Relaxed crystal structures

La5Sn2O12 (C2/m), relaxed in r2SCAN:
{"group": "C2/m", "cell": {"a": 13.097, "b": 6.215, "c": 7.748, "beta": 107.08}, "sites": [["La", "2a", 0, 0, 0], ["La", "4i", 0.3027, 0, 0.6605], ["La", "4i", 0.3055, 0, 0.1428], ["Sn", "4h", 0, 0.2431, 0.5], ["O", "4i", -0.0002, 0, 0.6822], ["O", "4i", 0.4985, 0, 0.679], ["O", "8j", 0.1556, 0.2481, 0.0757], ["O", "8j", 0.1633, 0.2655, 0.5835]]}

La4Os6O19 (I23), relaxed in PBEsol:
{"group": "I23", "cell": {"a": 9.02}, "sites": [["La", "8c", 0.1582, 0.1582, 0.1582], ["Os", "12e", 0.363, 0.5, 0], ["O", "2a", 0, 0, 0], ["O", "12d", 0.324, 0, 0], ["O", "24f", 0.0143, 0.3436, 0.7162]]}

La2NiSnO6 (P21/c), relaxed in r2SCAN:
{"group": "P2_1/c", "cell": {"a": 5.627, "b": 5.732, "c": 9.76, "beta": 124.87}, "sites": [["La", "4e", 0.2379, 0.0454, 0.7492], ["Ni", "2a", 0, 0, 0], ["Sn", "2d", 0.5, 0, 0.5], ["O", "4e", 0.1587, 0.2045, 0.4517], ["O", "4e", 0.2471, 0.708, 0.4505], ["O", "4e", 0.3429, 0.0265, 0.2511]]}
